Relaxed structures from a DFT study of interstitial O in amorphous In-Ga-Zn oxide (In:Ga:Zn = 2:3:1)

They can include metastable forms and reference structures, such as a clean host or a free molecule. Learned potentials proposed many of the starting structures, and made any amorphous part.

A periodic cell (Ga36In24O103Zn12), relaxed in r2SCAN:
175
Lattice="12.9229 0 0 0 12.9229 0 0 0 12.9229" pbc="T T T"
Zn 12.539 3.477 0.02
O 7.473 8.486 0.03
O 3.562 2.425 0.214
Ga 2.839 4.154 0.249
Zn 6.263 4.562 0.447
O 1.108 4.617 0.524
O 1.77 7.795 0.64
Zn 1.159 11.356 0.65
O 8.595 2.727 0.663
Ga 9.486 4.328 0.749
O 8.054 5.591 0.756
Zn 10.38 11.536 0.899
O 6.294 1.159 1.023
Ga 12.173 8.818 1.054
O 5.671 11.017 1.136
O 1.087 0.293 1.239
O 11.601 2.19 1.225
O 4.566 8.431 1.246
Ga 2.924 9.128 1.201
Ga 7.038 12.319 1.229
O 3.753 12.734 1.227
O 10.481 9.593 1.257
Ga 2.657 1.232 1.42
Zn 4.794 6.619 1.526
O 3.585 5.166 1.643
O 8.83 12.794 1.58
In 6.459 9.172 1.778
Ga 7.29 2.416 1.898
In 1.118 6.207 1.892
O 12.155 7.195 1.897
O 0.175 10.191 1.914
Ga 12.476 0.8 2.03
O 6.079 3.788 2.148
O 9.83 4.465 2.602
O 2.9 10.306 2.625
O 11.35 12.332 2.585
O 2.524 2.584 2.659
Zn 7.916 6.065 2.699
O 6.379 7.227 2.722
O 8.161 10.02 2.689
Zn 11.349 3.114 2.882
O 12.757 4.582 2.932
Ga 9.683 9.083 2.897
In 4.498 11.613 2.953
In 4.158 3.788 3.196
O 6.534 12.43 3.174
In 11.158 6.054 3.315
O 9.402 7.265 3.375
In 9.562 0.307 3.478
O 0.155 1.789 3.532
O 7.923 1.953 3.578
O 1.935 7.207 3.602
Ga 12.377 10.746 3.575
Ga 1.08 3.43 3.734
O 5.714 9.912 3.927
Zn 2.398 9.257 4.09
O 4.192 0.389 4.244
O 10.874 9.789 4.151
Zn 7.38 10.923 4.234
O 10.526 1.977 4.389
O 4.755 5.859 4.429
In 6.177 1.071 4.498
O 2.483 4.428 4.451
O 7.554 5.196 4.589
In 5.566 7.938 4.571
O 5.407 3.041 4.74
In 8.947 3.429 4.694
Ga 2.968 6.245 4.789
O 0.637 9.671 4.818
O 12.713 12.104 4.812
O 8.657 12.214 5.041
O 12.192 6.405 5.05
O 10.127 5.04 5.28
O 3.658 8.295 5.339
In 12.472 1.234 5.442
Ga 5.929 4.684 5.365
O 0.107 3.465 5.574
In 8.73 6.68 5.61
O 8.736 8.772 5.618
In 0.561 7.758 5.803
O 2.868 10.972 5.786
Ga 1.101 11.438 5.95
In 3.421 0.86 6.051
Ga 11.807 4.891 6.156
In 10.621 9.509 6.271
O 1.405 0.48 6.423
O 2.133 6.231 6.433
O 6.551 7.618 6.442
O 6.238 0.575 6.529
O 8.051 3.127 6.639
O 3.296 2.812 6.813
Ga 3.393 9.494 6.78
In 1.654 4.135 6.896
Ga 8.652 12.12 6.876
O 7.145 10.924 6.984
O 5.496 5.016 7.088
Ga 7.59 9.099 7.145
O 12.069 8.415 7.2
O 11.655 0.927 7.348
O 10.908 3.688 7.429
O 1.82 8.653 7.415
O 10.22 11.251 7.364
O 12.849 5.558 7.534
O 0.154 10.995 7.5
O 8.818 5.969 7.619
Ga 7.144 1.757 7.655
Ga 5.539 11.87 7.682
Ga 9.161 4.154 7.761
O 4.702 10.166 7.922
O 3.86 12.884 7.894
O 8.648 0.693 8.005
Ga 5.642 6.603 7.996
O 9.165 8.98 8.168
Ga 2.374 6.843 8.266
O 4.097 7.576 8.276
Ga 11.985 12.261 8.273
Zn 1.828 1.042 8.368
Ga 11.912 2.481 8.387
O 0.795 2.733 8.402
In 4.365 3.657 8.443
Ga 0.304 9.342 8.467
O 2.595 4.931 8.726
O 6.235 2.758 8.867
O 6.902 7.777 8.88
O 6.052 12.83 9.18
Ga 12.509 6.032 9.265
Ga 9.825 10.458 9.316
In 9.02 7.194 9.376
O 0.546 12.877 9.429
O 9.027 3.758 9.547
O 11.678 9.756 9.549
Ga 9.617 0.785 9.639
O 3.285 2.115 9.614
O 5.386 5.389 9.647
O 0.982 7.247 9.551
O 10.73 12.225 9.669
Ga 4.287 0.508 9.764
In 4.472 9.169 9.807
O 8.152 11.174 9.832
O 1.628 9.812 9.857
O 11.067 1.962 9.977
O 11.022 6.887 9.951
O 12.539 4.473 10.196
O 6.418 8.198 10.196
In 1.589 3.553 10.291
In 7.105 4.123 10.261
Ga 1.493 11.553 10.437
O 3.176 12.211 10.645
Zn 10.674 3.941 10.651
Ga 7.116 12.628 10.727
Ga 11.238 8.525 10.85
O 9.44 8.962 10.815
O 8.354 1.11 10.902
O 8.091 5.98 10.864
O 3.524 7.676 10.968
Ga 4.351 6.036 11.073
O 5.432 10.436 11.103
In 12.366 0.598 11.357
O 3.112 4.712 11.446
In 7.515 9.883 11.406
O 5.323 0.468 11.462
In 1.6 8.37 11.477
O 0.622 2.302 11.704
O 6.102 3.371 11.905
O 0.375 11.726 11.853
O 12.483 8.551 12.157
Ga 7.387 6.813 12.31
In 4.288 11.582 12.413
O 7.574 11.808 12.376
O 10.82 4.396 12.492
O 5.585 6.185 12.522
O 10.779 12.911 12.533
Ga 5.258 1.888 12.572
O 2.591 10.228 12.664
Zn 9.235 1.06 12.764

A periodic cell (Ga36In24O103Zn12), relaxed in HSE06:
175
Lattice="12.9229 0 0 0 12.9229 0 0 0 12.9229" pbc="T T T"
Zn 12.563 3.529 0.043
O 7.37 8.424 0.083
O 3.577 2.417 0.213
Ga 2.845 4.139 0.239
Zn 6.318 4.534 0.405
O 1.131 4.684 0.485
O 1.672 7.881 0.613
O 8.629 2.753 0.673
Zn 1.213 11.396 0.686
Ga 9.491 4.367 0.757
O 8.064 5.609 0.764
Zn 10.427 11.596 0.872
O 6.338 1.149 1.004
Ga 12.212 8.835 1.024
O 5.676 11.015 1.145
O 11.706 2.208 1.245
O 4.521 8.42 1.189
Ga 2.903 9.149 1.166
O 10.521 9.64 1.197
Ga 7.064 12.306 1.244
O 3.785 12.731 1.221
O 1.139 0.315 1.316
Ga 2.713 1.237 1.443
Zn 4.788 6.618 1.485
O 3.603 5.143 1.623
O 8.858 12.817 1.579
In 6.391 9.15 1.783
Ga 7.311 2.413 1.887
In 1.116 6.239 1.856
O 12.16 7.212 1.873
O 0.189 10.212 1.923
Ga 12.537 0.831 2.099
O 6.078 3.764 2.108
O 9.887 4.479 2.595
O 8.133 9.995 2.603
O 2.909 10.272 2.648
O 11.381 12.374 2.58
O 2.559 2.607 2.66
Zn 7.888 6.173 2.671
O 6.304 7.248 2.77
Ga 9.677 9.1 2.782
Zn 11.386 3.142 2.879
O 12.805 4.587 2.908
In 4.51 11.594 2.926
In 4.185 3.814 3.184
O 6.54 12.454 3.162
In 11.172 6.091 3.291
O 9.421 7.302 3.319
In 9.571 0.333 3.473
O 2.071 7.185 3.468
Ga 12.355 10.797 3.546
O 0.209 1.79 3.613
O 7.949 1.986 3.571
Ga 1.112 3.444 3.723
O 5.704 9.912 3.915
Zn 2.288 9.158 4.035
O 10.854 9.815 4.052
Zn 7.391 10.914 4.146
O 4.233 0.327 4.269
O 10.543 2.004 4.37
In 6.178 1.106 4.479
O 2.517 4.412 4.495
O 4.742 5.895 4.483
In 8.991 3.497 4.632
O 7.58 5.248 4.572
In 5.502 7.977 4.625
O 5.444 3.079 4.705
Ga 2.941 6.265 4.789
O 12.321 6.417 4.942
O 0.607 9.668 4.881
O 8.759 12.08 4.947
O 12.634 12.112 4.851
O 10.185 5.116 5.233
Ga 5.956 4.722 5.344
O 3.579 8.344 5.382
In 12.456 1.29 5.505
O 0.147 3.529 5.584
In 8.763 6.696 5.604
O 8.717 8.758 5.631
In 3.339 0.597 6.034
In 0.434 7.75 6.01
O 2.783 11.039 5.978
Ga 0.986 11.384 5.978
Ga 11.876 4.963 6.121
In 10.53 9.715 6.114
O 6.734 0.577 6.398
O 2.136 6.21 6.439
O 1.346 0.453 6.492
O 6.487 7.646 6.487
O 8.151 3.243 6.585
O 3.327 2.621 6.795
In 1.809 4.063 6.769
Ga 8.395 12.271 6.758
Ga 3.258 9.471 6.857
O 7.02 10.878 6.975
O 5.513 4.967 7.077
Ga 7.578 9.081 7.14
O 11.891 8.624 7.175
O 9.919 11.277 7.288
O 11.711 1.139 7.429
O 10.981 3.822 7.416
O 12.774 5.885 7.459
O 1.684 8.632 7.532
Ga 7.309 1.875 7.579
O 8.839 6.017 7.601
O 0.015 11.1 7.554
Ga 9.234 4.232 7.738
Ga 5.521 11.634 7.847
O 4.101 12.854 7.819
O 8.713 0.757 8.025
Ga 5.587 6.542 8.009
O 4.573 10.035 8.055
Ga 2.33 6.756 8.3
O 4.038 7.479 8.342
O 9.01 8.973 8.286
Zn 1.89 1.143 8.373
O 0.881 2.809 8.357
In 4.4 3.549 8.384
Ga 12.13 12.533 8.353
Ga 11.981 2.749 8.535
Ga 0.078 9.48 8.507
O 2.631 4.834 8.652
O 6.266 2.691 8.806
O 6.828 7.616 8.981
Ga 9.807 10.594 9.09
Ga 12.438 6.032 9.232
O 6.101 12.662 9.254
In 8.962 7.155 9.408
O 0.658 0.043 9.497
O 9.008 3.703 9.477
Ga 9.669 0.847 9.622
O 3.348 2.026 9.585
O 5.341 5.277 9.639
O 11.433 9.727 9.612
O 10.771 12.285 9.566
O 1.042 6.999 9.693
Ga 4.36 0.435 9.756
O 12.387 4.333 9.913
In 4.526 9.04 9.91
O 1.344 9.802 9.923
O 11.102 1.991 10.034
O 10.99 6.853 9.958
O 8.255 11.104 9.956
In 1.632 3.598 10.235
In 7.082 4.054 10.228
O 6.375 7.975 10.294
Ga 1.516 11.55 10.491
O 3.257 12.06 10.541
Zn 10.56 3.967 10.683
Ga 7.205 12.563 10.756
O 8.394 1.074 10.907
O 8.083 5.826 10.874
Ga 11.057 8.478 10.919
O 3.486 7.633 11.033
Ga 4.359 5.995 11.064
O 9.245 8.522 11.082
O 5.505 10.344 11.134
In 12.419 0.703 11.412
O 3.101 4.679 11.426
In 1.507 8.273 11.43
O 5.316 0.428 11.478
In 7.574 9.813 11.479
O 0.665 2.418 11.673
O 6.13 3.31 11.89
O 0.441 11.86 11.905
O 12.408 8.542 12.124
Ga 7.395 6.802 12.242
In 4.347 11.546 12.392
O 7.595 11.762 12.414
O 10.813 0.046 12.506
O 10.832 4.414 12.498
O 5.586 6.135 12.507
Ga 5.268 1.854 12.576
O 2.616 10.291 12.662
Zn 9.242 1.078 12.756

A periodic cell (Ga36In24O103Zn12, charge -1, net moment 1 μB), relaxed in r2SCAN:
175
Lattice="12.9229 0 0 0 12.9229 0 0 0 12.9229" pbc="T T T"
Zn 12.534 3.469 0.01
O 3.562 2.42 0.192
Ga 2.837 4.151 0.234
O 7.63 8.464 0.218
Zn 6.315 4.549 0.43
O 1.101 4.616 0.494
O 1.822 7.762 0.585
O 8.597 2.719 0.666
Ga 9.472 4.337 0.736
O 8.047 5.589 0.741
Zn 1.169 11.351 0.653
Zn 10.389 11.565 0.918
O 6.292 1.158 1.026
Ga 12.155 8.828 1.029
O 5.684 11.011 1.105
O 11.631 2.179 1.229
O 4.581 8.44 1.208
Ga 2.925 9.112 1.196
O 3.761 12.725 1.195
O 1.105 0.276 1.276
O 10.474 9.617 1.265
Ga 7.038 12.324 1.259
Ga 2.67 1.228 1.407
Zn 4.78 6.616 1.491
O 3.55 5.176 1.634
O 8.83 12.804 1.613
In 6.457 9.177 1.821
Ga 7.287 2.421 1.899
In 1.123 6.21 1.864
O 12.158 7.205 1.881
O 0.171 10.183 1.91
Ga 12.493 0.796 2.052
O 6.055 3.774 2.128
O 2.518 2.594 2.631
O 9.839 4.474 2.593
O 2.895 10.29 2.619
O 11.355 12.337 2.602
Zn 7.917 6.086 2.667
O 6.35 7.205 2.708
O 8.155 10.044 2.74
Zn 11.339 3.122 2.865
O 12.751 4.588 2.914
Ga 9.677 9.1 2.904
In 4.483 11.615 2.925
In 4.144 3.804 3.183
O 6.511 12.416 3.176
In 11.151 6.073 3.309
O 9.389 7.28 3.374
In 9.565 0.315 3.498
O 0.165 1.791 3.546
O 7.915 1.956 3.58
O 1.947 7.204 3.567
Ga 12.385 10.726 3.589
Ga 1.067 3.437 3.722
O 5.681 9.908 3.904
Zn 2.417 9.299 4.139
O 4.174 0.373 4.245
O 10.865 9.796 4.169
Zn 7.35 10.919 4.28
O 10.528 1.993 4.386
O 4.721 5.815 4.395
In 6.167 1.069 4.485
O 2.459 4.414 4.458
O 7.542 5.163 4.547
In 5.513 7.918 4.517
O 5.381 3.027 4.727
In 8.945 3.439 4.694
Ga 2.944 6.238 4.777
O 0.626 9.651 4.819
O 12.76 12.108 4.794
O 12.199 6.401 5.037
O 8.618 12.248 5.05
Ga 5.919 4.673 5.342
O 10.099 5.07 5.3
O 3.64 8.265 5.348
In 12.489 1.239 5.452
O 0.085 3.475 5.577
In 8.65 6.68 5.619
O 8.722 8.774 5.673
In 0.556 7.751 5.82
O 2.867 10.888 5.81
Ga 1.127 11.445 5.958
In 3.451 0.903 6.062
Ga 11.789 4.904 6.158
O 6.57 7.521 6.269
In 10.596 9.495 6.303
O 1.43 0.482 6.418
O 2.126 6.229 6.431
O 6.187 0.59 6.52
O 8.043 3.122 6.634
O 3.3 2.841 6.811
Ga 3.411 9.423 6.85
In 1.644 4.146 6.886
Ga 8.649 12.105 6.88
O 7.146 10.912 6.979
O 5.508 5.004 7.07
O 12.07 8.421 7.211
Ga 7.559 9.06 7.215
O 11.656 0.955 7.348
O 10.24 11.279 7.344
O 10.89 3.71 7.435
O 1.8 8.632 7.449
O 12.838 5.58 7.527
O 0.143 11.019 7.486
Ga 7.123 1.75 7.652
O 8.74 5.974 7.653
Ga 5.524 11.858 7.677
Ga 9.136 4.17 7.761
Ga 5.706 6.629 7.904
O 4.731 10.153 7.939
O 3.837 12.871 7.891
O 8.629 0.688 7.994
O 4.117 7.568 8.187
O 9.202 9.009 8.199
Ga 2.385 6.846 8.285
Ga 11.955 12.274 8.258
Zn 1.817 1.035 8.371
Ga 11.903 2.515 8.402
O 0.793 2.737 8.389
In 4.369 3.683 8.443
Ga 0.278 9.382 8.461
O 2.596 4.93 8.723
O 6.801 7.976 8.675
O 6.221 2.761 8.86
O 6.049 12.851 9.149
Ga 12.476 6.045 9.259
In 8.888 7.258 9.415
Ga 9.825 10.463 9.352
O 0.522 12.883 9.426
O 9.011 3.69 9.527
Ga 9.588 0.805 9.632
O 3.282 2.119 9.601
O 5.418 5.417 9.632
O 1.005 7.186 9.599
O 11.659 9.777 9.552
O 10.709 12.245 9.664
Ga 4.277 0.507 9.753
In 4.914 9.001 9.768
O 10.974 6.901 9.91
O 1.517 9.83 9.866
O 8.154 11.149 9.878
O 11.053 1.962 9.979
O 12.496 4.454 10.147
In 1.577 3.566 10.276
In 7.106 4.118 10.254
Ga 1.472 11.563 10.44
Zn 10.63 3.959 10.644
O 3.153 12.231 10.65
Ga 7.081 12.571 10.71
Ga 11.258 8.507 10.833
O 8.307 1.091 10.882
O 8.145 5.915 10.891
O 3.612 7.702 10.876
O 6.599 8.11 10.867
O 9.474 8.98 10.872
O 5.561 10.531 11.022
Ga 4.369 6.033 11.067
In 12.338 0.609 11.347
O 3.113 4.72 11.431
In 1.663 8.376 11.429
O 5.322 0.452 11.452
In 7.638 9.912 11.581
O 0.618 2.306 11.685
O 6.103 3.354 11.893
O 0.374 11.761 11.873
O 12.507 8.547 12.144
Ga 7.336 6.878 12.252
In 4.301 11.546 12.364
O 7.634 11.865 12.416
O 10.816 4.382 12.488
O 5.567 6.149 12.545
O 10.753 12.92 12.528
Ga 5.262 1.874 12.564
Zn 9.164 1.019 12.735
O 2.602 10.222 12.657

A periodic cell (Ga36In24O103Zn12, charge -1, net moment 1 μB), relaxed in HSE06:
175
Lattice="12.9229 0 0 0 12.9229 0 0 0 12.9229" pbc="T T T"
Zn 12.543 3.485 0.018
O 3.568 2.422 0.191
Ga 2.843 4.152 0.233
O 7.594 8.463 0.195
Zn 6.332 4.537 0.414
O 1.115 4.628 0.512
O 1.819 7.78 0.57
O 8.607 2.722 0.696
Ga 9.475 4.341 0.747
O 8.051 5.591 0.738
Zn 1.182 11.364 0.672
Zn 10.403 11.592 0.931
O 6.306 1.159 1.009
Ga 12.152 8.836 1.03
O 5.682 11.012 1.113
O 4.582 8.438 1.209
Ga 2.935 9.119 1.184
O 3.77 12.727 1.195
O 1.119 0.285 1.309
O 11.672 2.192 1.252
O 10.481 9.632 1.278
Ga 7.031 12.326 1.253
Ga 2.685 1.232 1.413
Zn 4.793 6.617 1.483
O 3.575 5.166 1.62
O 8.823 12.802 1.622
In 6.451 9.176 1.81
Ga 7.283 2.414 1.909
In 1.125 6.23 1.85
O 12.167 7.212 1.881
O 0.159 10.193 1.917
Ga 12.511 0.808 2.084
O 6.045 3.757 2.108
O 2.535 2.595 2.635
O 9.86 4.497 2.591
O 2.905 10.283 2.618
O 11.352 12.366 2.618
Zn 7.932 6.12 2.662
O 6.35 7.218 2.716
O 8.144 10.018 2.74
Zn 11.347 3.139 2.874
O 12.762 4.598 2.928
Ga 9.68 9.106 2.907
In 4.483 11.616 2.92
In 4.148 3.814 3.174
O 6.496 12.438 3.172
In 11.167 6.087 3.309
O 9.413 7.286 3.363
In 9.559 0.325 3.5
O 1.974 7.195 3.531
O 0.187 1.798 3.576
O 7.906 1.964 3.594
Ga 12.385 10.716 3.603
Ga 1.079 3.447 3.721
O 5.673 9.913 3.894
Zn 2.404 9.293 4.133
O 10.855 9.808 4.18
Zn 7.341 10.935 4.248
O 4.181 0.352 4.276
O 10.524 1.997 4.373
O 4.718 5.828 4.394
In 6.155 1.077 4.495
O 2.471 4.417 4.453
In 5.508 7.932 4.514
O 7.548 5.162 4.553
O 5.384 3.041 4.711
In 8.95 3.44 4.698
Ga 2.938 6.243 4.767
O 0.615 9.624 4.824
O 12.781 12.104 4.79
O 12.197 6.409 5.041
O 8.63 12.236 5.038
Ga 5.912 4.689 5.33
O 10.102 5.064 5.304
O 3.636 8.265 5.346
In 12.506 1.233 5.457
O 0.094 3.483 5.59
In 8.649 6.657 5.63
O 8.737 8.729 5.694
O 2.843 10.869 5.819
In 0.537 7.75 5.85
Ga 1.12 11.438 5.972
In 3.434 0.898 6.066
Ga 11.795 4.906 6.158
O 6.557 7.526 6.255
In 10.578 9.496 6.304
O 1.431 0.475 6.438
O 2.114 6.234 6.42
O 6.25 0.584 6.511
O 8.079 3.123 6.636
O 3.289 2.836 6.804
Ga 3.397 9.412 6.849
In 1.644 4.149 6.886
Ga 8.629 12.104 6.869
O 7.141 10.894 6.983
O 5.513 5.005 7.064
O 12.057 8.445 7.213
Ga 7.555 9.038 7.218
O 11.67 0.957 7.339
O 10.213 11.268 7.339
O 10.902 3.724 7.449
O 12.835 5.598 7.527
O 1.788 8.627 7.466
O 0.132 11.026 7.496
Ga 7.149 1.762 7.637
O 8.754 5.973 7.653
Ga 5.536 11.837 7.684
Ga 9.15 4.175 7.769
Ga 5.699 6.635 7.89
O 4.713 10.139 7.945
O 3.884 12.865 7.859
O 8.633 0.679 7.997
O 4.107 7.556 8.191
O 9.19 9.004 8.206
Ga 2.377 6.838 8.283
Ga 11.96 12.287 8.269
Zn 1.808 1.053 8.388
Ga 11.902 2.514 8.397
O 0.788 2.75 8.394
In 4.37 3.673 8.423
Ga 0.257 9.395 8.469
O 2.597 4.918 8.707
O 6.803 7.953 8.672
O 6.225 2.764 8.833
O 6.047 12.82 9.164
Ga 12.475 6.048 9.26
Ga 9.818 10.46 9.332
In 8.891 7.253 9.408
O 0.52 12.884 9.438
O 9 3.706 9.532
Ga 9.592 0.791 9.632
O 3.285 2.099 9.575
O 5.398 5.396 9.627
O 1.013 7.167 9.61
O 11.633 9.766 9.561
O 10.706 12.236 9.648
Ga 4.284 0.49 9.739
In 4.884 9 9.764
O 10.972 6.898 9.908
O 1.477 9.829 9.889
O 8.163 11.14 9.897
O 11.052 1.955 9.965
O 12.499 4.463 10.147
In 7.09 4.125 10.236
In 1.57 3.579 10.268
Ga 1.471 11.566 10.456
Zn 10.632 3.958 10.643
O 3.163 12.21 10.627
Ga 7.088 12.565 10.716
O 6.551 8.096 10.844
Ga 11.233 8.5 10.841
O 8.318 1.071 10.884
O 8.118 5.925 10.873
O 3.597 7.695 10.871
O 9.445 8.941 10.875
O 5.545 10.499 11.034
Ga 4.361 6.027 11.058
In 12.348 0.627 11.36
O 3.1 4.715 11.426
In 1.648 8.365 11.424
O 5.313 0.449 11.45
In 7.622 9.901 11.569
O 0.613 2.325 11.67
O 6.125 3.34 11.88
O 0.396 11.802 11.892
O 12.489 8.548 12.145
Ga 7.333 6.871 12.248
In 4.308 11.547 12.359
O 7.615 11.846 12.415
O 10.763 0.021 12.526
O 10.808 4.368 12.49
O 5.567 6.137 12.533
Ga 5.266 1.874 12.557
Zn 9.163 1.027 12.739
O 2.61 10.241 12.662

A periodic cell (Ga36In24O103Zn12, charge -1, net moment 1 μB), relaxed in HSE06:
175
Lattice="12.9229 0 0 0 12.9229 0 0 0 12.9229" pbc="T T T"
Zn 12.502 3.515 0.077
O 7.347 8.47 0.069
O 3.55 2.397 0.241
Ga 2.825 4.127 0.256
Zn 6.233 4.492 0.414
O 8.566 2.7 0.634
O 1.111 4.608 0.568
O 1.784 7.766 0.602
Ga 9.506 4.274 0.697
O 8.013 5.509 0.711
Zn 1.236 11.399 0.681
Zn 10.449 11.56 0.909
Ga 12.18 8.805 1.011
O 6.282 1.149 1.063
O 5.673 10.977 1.102
O 1.035 0.36 1.218
Ga 2.902 9.098 1.229
O 10.488 9.594 1.217
O 3.7 12.664 1.179
O 11.498 2.34 1.333
Ga 7.032 12.309 1.266
Ga 2.652 1.198 1.446
O 4.501 8.364 1.532
O 3.621 5.098 1.631
Zn 4.847 6.546 1.595
O 8.835 12.774 1.582
In 6.426 9.136 1.837
Ga 7.311 2.409 1.922
In 1.109 6.208 1.919
O 12.15 7.21 1.908
O 0.169 10.192 1.871
Ga 12.399 0.883 1.976
O 6.103 3.78 2.154
O 9.785 4.595 2.474
O 8.153 10.009 2.646
O 2.855 10.315 2.629
O 11.368 12.341 2.561
Zn 7.994 5.893 2.683
O 6.484 7.157 2.741
O 2.588 2.477 2.764
Ga 9.691 9.102 2.855
In 4.479 11.597 2.916
O 12.872 4.688 3.039
Zn 11.362 3.202 3.115
In 4.183 3.758 3.203
O 6.508 12.379 3.163
In 11.171 6.044 3.325
O 9.373 7.298 3.396
In 9.566 0.23 3.483
O 0.092 1.833 3.456
O 7.933 1.941 3.6
Ga 12.396 10.736 3.555
O 1.856 7.201 3.654
Ga 1.134 3.404 3.798
O 5.706 9.868 3.906
Zn 2.379 9.294 4.142
O 10.833 9.862 4.117
O 4.236 0.311 4.298
Zn 7.391 10.829 4.252
O 2.562 4.461 4.402
O 4.782 5.854 4.404
In 6.206 1.025 4.505
O 10.506 1.78 4.462
In 5.533 7.9 4.531
O 5.434 3.013 4.746
O 7.655 5.123 4.653
In 9 3.298 4.845
O 10.655 4.48 4.824
Ga 2.974 6.254 4.794
O 0.572 9.627 4.82
O 12.802 12.099 4.76
O 8.583 12.194 5.023
O 11.673 6.805 5.191
O 3.65 8.236 5.328
In 12.534 1.211 5.394
Ga 5.957 4.67 5.366
In 8.568 6.923 5.407
O 0.378 3.206 5.551
O 8.626 8.99 5.66
O 2.828 10.839 5.747
In 0.48 7.73 5.813
In 3.405 0.906 6.024
Ga 1.109 11.412 5.961
In 10.585 9.469 6.22
O 6.622 7.548 6.329
Ga 11.328 5.281 6.352
O 2.033 6.238 6.4
O 1.446 0.404 6.461
O 6.346 0.557 6.525
O 8.033 3.156 6.703
Ga 3.372 9.406 6.802
Ga 8.573 12.117 6.849
O 3.223 2.792 6.857
In 1.562 4.16 6.898
O 9.561 5.946 6.938
O 5.377 5.024 7.041
O 7.098 10.92 7.072
O 12.06 8.505 7.24
O 11.705 0.97 7.316
Ga 7.501 9.087 7.319
O 10.122 11.207 7.312
O 1.786 8.631 7.443
O 10.795 3.747 7.495
O 12.74 5.614 7.471
O 0.143 11.036 7.523
Ga 7.155 1.761 7.677
Ga 5.526 11.858 7.681
O 3.953 0.01 7.843
Ga 9.033 4.277 7.843
O 4.629 10.183 7.912
O 8.653 0.682 8.01
Ga 5.812 6.583 7.983
Ga 2.386 6.847 8.244
O 4.13 7.506 8.155
O 9.147 8.93 8.234
Ga 11.883 2.548 8.318
O 7.784 5.782 8.268
Ga 12.146 12.403 8.301
Zn 1.889 1.16 8.35
O 0.762 2.782 8.436
In 4.339 3.673 8.408
Ga 0.245 9.39 8.487
O 2.557 4.929 8.699
O 6.199 2.743 8.863
O 6.656 8.144 8.87
Ga 9.897 10.548 9.143
Ga 12.464 6.093 9.232
O 6.079 12.76 9.214
O 0.659 0.015 9.457
In 8.836 7.275 9.487
Ga 9.675 0.818 9.597
O 3.304 2.087 9.62
O 8.992 3.752 9.611
O 1.003 7.203 9.567
In 4.811 8.983 9.643
O 11.557 9.742 9.607
O 10.815 12.281 9.587
O 5.352 5.379 9.654
Ga 4.324 0.493 9.754
O 11.11 1.984 9.94
O 10.923 6.881 9.871
O 1.459 9.821 9.893
O 8.308 11.136 9.933
O 12.53 4.545 10.162
In 1.533 3.623 10.288
In 7.053 4.13 10.257
Ga 1.557 11.56 10.439
Zn 10.69 3.949 10.604
O 3.295 12.073 10.57
Ga 7.187 12.607 10.711
O 8.426 1.062 10.89
O 7.894 6.036 10.894
O 3.611 7.693 10.873
Ga 11.153 8.464 10.867
Ga 4.32 6.007 11.084
O 9.335 8.678 11.071
O 5.619 10.183 11.085
In 12.437 0.645 11.36
In 1.641 8.359 11.434
O 5.334 0.406 11.483
O 3.062 4.71 11.453
In 7.7 9.92 11.559
O 0.599 2.378 11.715
O 6.053 3.311 11.879
O 0.486 11.81 11.869
O 12.473 8.508 12.119
In 4.384 11.448 12.333
O 10.812 4.412 12.432
Ga 7.357 6.779 12.432
O 7.58 11.837 12.398
O 10.875 0.056 12.577
Ga 5.238 1.826 12.595
O 5.526 6.164 12.559
O 2.657 10.184 12.664
Zn 9.258 1.044 12.768
